Relaxed crystal structures

La4Cu3WO12 (P63/mmc), relaxed in r2SCAN+U:
{"group": "P6_3/mmc", "cell": {"a": 7.947, "c": 10.992}, "sites": [["La", "2a", 0, 0, 0], ["La", "6g", 0.5, 0, 0], ["Cu", "6h", 0.8562, 0.7124, 0.25], ["W", "2c", "1/3", "2/3", 0.25], ["O", "2b", 0, 0, 0.25], ["O", "4f", "1/3", "2/3", 0.0764], ["O", "6h", 0.4655, 0.931, 0.25], ["O", "12k", 0.1681, 0.3362, 0.5849]]}

BaCuO2 (Cmcm), relaxed in r2SCAN+U:
{"group": "Cmcm", "cell": {"a": 4.467, "b": 11.198, "c": 5.76}, "sites": [["Ba", "4c", 0, 0.3083, 0.25], ["Cu", "4c", 0, 1.0075, 0.25], ["O", "8f", 0, 0.1185, -0.0086]]}

BaCuO2 (Cmcm), relaxed in HSE06:
{"group": "Cmcm", "cell": {"a": 4.457, "b": 11.223, "c": 5.751}, "sites": [["Ba", "4c", 0, 0.306, 0.25], ["Cu", "4c", 0, 0.007, 0.25], ["O", "8f", 0, 0.118, 0.9918]]}
